Relaxed structures: Fm-3m SnTe(100) on Ibam Ba2ZnSb2(010)

5 cells of SnTe(100) on 2 of Ba2ZnSb2(010), with [031] along [101]; the film is strained by +1.7% and −1.7% in the plane and +0.2% along its normal. The learned potential PET-MAD placed the film on the substrate, for up to three pairs of terminations. DFT then relaxed up to 6 Å on each side of the interface, with the rest of the substrate held and the rest of the film rigid, and the same atoms of each slab alone.

The interface (32 Ba, 32 Sb, 35 Sn, 35 Te and 16 Zn atoms), relaxed in r2SCAN+rVV10:
150
Lattice="6.9684 7.2047 0 -6.9684 7.2047 0 0 0 60.48" pbc="T T F"
Ba 0.003 5.69 6.706
Ba -3.479 8.738 6.708
Ba 3.49 8.738 6.708
Ba 0.003 12.895 6.706
Sb 0.005 2.134 7.053
Sb -3.48 5.096 7.052
Sb 3.488 5.096 7.052
Sb 0.005 9.339 7.053
Zn -1.739 3.614 8.625
Zn 1.747 3.612 8.623
Zn -1.739 10.819 8.625
Zn 1.747 10.817 8.623
Sb 0.005 5.089 10.142
Sb -3.478 9.333 10.141
Sb 3.49 9.333 10.141
Sb 0.005 12.294 10.142
Ba 0.007 1.453 10.551
Ba -3.482 5.762 10.555
Ba 3.486 5.762 10.555
Ba 0.007 8.658 10.551
Ba 0 5.066 13.722
Ba -3.484 9.344 13.722
Ba 3.484 9.344 13.722
Ba 0 12.271 13.722
Sb 0 1.48 14.096
Sb -3.484 5.725 14.096
Sb 3.484 5.725 14.096
Sb 0 8.684 14.096
Zn -5.226 7.205 15.661
Zn -1.742 7.205 15.661
Zn 1.742 7.205 15.661
Zn 5.226 7.205 15.661
Sb 0 5.725 17.227
Sb -3.484 8.684 17.227
Sb 3.484 8.684 17.227
Sb 0 12.93 17.227
Ba 0 2.139 17.6
Ba -3.484 5.066 17.6
Ba 3.484 5.066 17.6
Ba 0 9.344 17.6
Ba 0 5.741 20.809
Ba -3.484 8.668 20.809
Ba 3.484 8.668 20.809
Ba 0 12.946 20.809
Sb 0 2.123 21.183
Sb -3.484 5.082 21.183
Sb 3.484 5.082 21.183
Sb 0 9.328 21.183
Zn -1.742 3.602 22.748
Zn 1.742 3.602 22.748
Zn -1.742 10.807 22.748
Zn 1.742 10.807 22.748
Sb 0 5.082 24.314
Sb -3.484 9.327 24.314
Sb 3.484 9.328 24.314
Sb 0 12.287 24.314
Ba 0 1.464 24.687
Ba -3.484 5.741 24.687
Ba 3.484 5.741 24.687
Ba 0 8.668 24.687
Ba 0.014 5.08 27.872
Ba -3.483 9.346 27.864
Ba 3.494 9.343 27.875
Ba 0.011 12.275 27.857
Sb -3.468 5.738 28.229
Sb 0.018 1.49 28.264
Sb 3.484 5.683 28.282
Sb 0.011 8.714 28.267
Zn -5.22 7.211 29.818
Zn -1.718 7.218 29.791
Zn 1.778 7.224 29.818
Zn 5.215 7.223 29.79
Sb -0.052 5.742 31.333
Sb -3.508 8.712 31.323
Sb 0.055 12.858 31.283
Sb 3.543 8.608 31.355
Ba -3.46 4.973 31.678
Ba -0.031 2.132 31.846
Ba 0.066 9.363 31.833
Ba 3.505 5.054 31.878
Sn -0.272 6.867 34.183
Sn -4.086 8.887 34.328
Sn 0.715 12.333 34.288
Te -1.713 10.666 34.684
Te 1.206 4.503 34.789
Te -0.325 0.567 34.921
Sn -2.002 3.222 34.913
Te -3.045 6.132 34.883
Te 2.267 9.237 34.929
Sn 3.771 6.643 34.966
Te -1.745 3.371 37.843
Sn 1.086 4.782 37.921
Te 3.843 6.295 37.871
Te -0.345 7.679 37.908
Te -4.481 9.136 37.933
Sn -1.676 10.533 37.896
Te 1.05 12.062 37.912
Sn -0.243 0.492 38.02
Sn -3.136 6.309 38.043
Sn 2.307 9.2 37.967
Te -0.333 0.498 41.136
Sn -1.727 3.38 41.136
Te 1.06 4.821 41.136
Te -3.121 6.262 41.136
Sn 3.847 6.262 41.136
Sn -0.334 7.703 41.136
Sn -4.514 9.144 41.136
Te 2.454 9.144 41.136
Te -1.727 10.585 41.136
Sn 1.06 12.026 41.136
Sn -0.333 0.498 44.311
Te -1.727 3.38 44.311
Sn 1.06 4.821 44.311
Sn -3.121 6.262 44.311
Te 3.847 6.262 44.311
Te -0.334 7.703 44.311
Te -4.514 9.144 44.311
Sn 2.454 9.144 44.311
Sn -1.727 10.585 44.311
Te 1.06 12.026 44.311
Te -0.333 0.498 47.486
Sn -1.727 3.38 47.486
Te 1.06 4.821 47.486
Te -3.121 6.262 47.486
Sn 3.847 6.262 47.486
Sn -0.334 7.703 47.486
Sn -4.514 9.144 47.486
Te 2.454 9.144 47.486
Te -1.727 10.585 47.486
Sn 1.06 12.026 47.486
Te -1.736 3.368 50.717
Te 3.839 6.25 50.717
Te -0.342 7.691 50.717
Te -4.523 9.132 50.717
Te 1.051 12.014 50.717
Sn -0.338 0.498 50.782
Sn 1.055 4.821 50.782
Sn -3.126 6.262 50.782
Sn 2.449 9.143 50.782
Sn -1.732 10.584 50.782
Sn -1.729 3.393 53.699
Sn 3.846 6.275 53.699
Sn -0.335 7.716 53.699
Sn -4.516 9.157 53.699
Sn 1.058 12.039 53.699
Te -0.342 0.479 53.803
Te 1.051 4.802 53.803
Te -3.13 6.243 53.803
Te 2.445 9.125 53.803
Te -1.736 10.566 53.803

The strained slab of Fm-3m SnTe(100) alone (35 Sn and 35 Te atoms), relaxed in r2SCAN+rVV10:
70
Lattice="6.9684 7.2047 0 -6.9684 7.2047 0 0 0 32" pbc="T T F"
Te -0.338 0.417 6.509
Te 1.061 4.743 6.509
Te -3.125 6.178 6.508
Te 2.449 9.063 6.51
Te -1.735 10.505 6.511
Sn -1.741 3.492 6.61
Sn 3.838 6.379 6.606
Sn -0.353 7.817 6.609
Sn -4.527 9.256 6.608
Sn 1.045 12.139 6.609
Sn -0.334 0.501 9.546
Sn 1.061 4.823 9.546
Sn -3.123 6.262 9.546
Sn 2.452 9.146 9.547
Sn -1.73 10.588 9.547
Te -1.726 3.329 9.599
Te 3.848 6.213 9.599
Te -0.335 7.654 9.598
Te -4.514 9.091 9.599
Te 1.057 11.974 9.6
Te -0.334 0.507 12.825
Sn -1.728 3.389 12.825
Te 1.059 4.83 12.825
Te -3.122 6.271 12.825
Sn 3.846 6.271 12.825
Sn -0.334 7.712 12.825
Sn -4.516 9.153 12.825
Te 2.453 9.153 12.825
Te -1.728 10.594 12.825
Sn 1.059 12.035 12.825
Sn -0.334 0.507 16
Te -1.728 3.389 16
Sn 1.059 4.83 16
Sn -3.122 6.271 16
Te 3.846 6.271 16
Te -0.334 7.712 16
Te -4.516 9.153 16
Sn 2.453 9.153 16
Sn -1.728 10.594 16
Te 1.059 12.035 16
Te -0.334 0.507 19.175
Sn -1.728 3.389 19.175
Te 1.059 4.83 19.175
Te -3.122 6.271 19.175
Sn 3.846 6.271 19.175
Sn -0.334 7.712 19.175
Sn -4.516 9.153 19.175
Te 2.453 9.153 19.175
Te -1.728 10.594 19.175
Sn 1.059 12.035 19.175
Te -1.737 3.377 22.406
Te 3.838 6.259 22.406
Te -0.343 7.7 22.406
Te -4.524 9.141 22.406
Te 1.05 12.023 22.406
Sn -0.339 0.507 22.471
Sn 1.054 4.83 22.471
Sn -3.127 6.271 22.471
Sn 2.448 9.152 22.471
Sn -1.733 10.594 22.471
Sn -1.73 3.402 25.388
Sn 3.845 6.284 25.388
Sn -0.336 7.725 25.388
Sn -4.517 9.166 25.388
Sn 1.057 12.048 25.388
Te -0.343 0.488 25.492
Te 1.05 4.811 25.492
Te -3.131 6.252 25.492
Te 2.444 9.134 25.492
Te -1.737 10.575 25.492
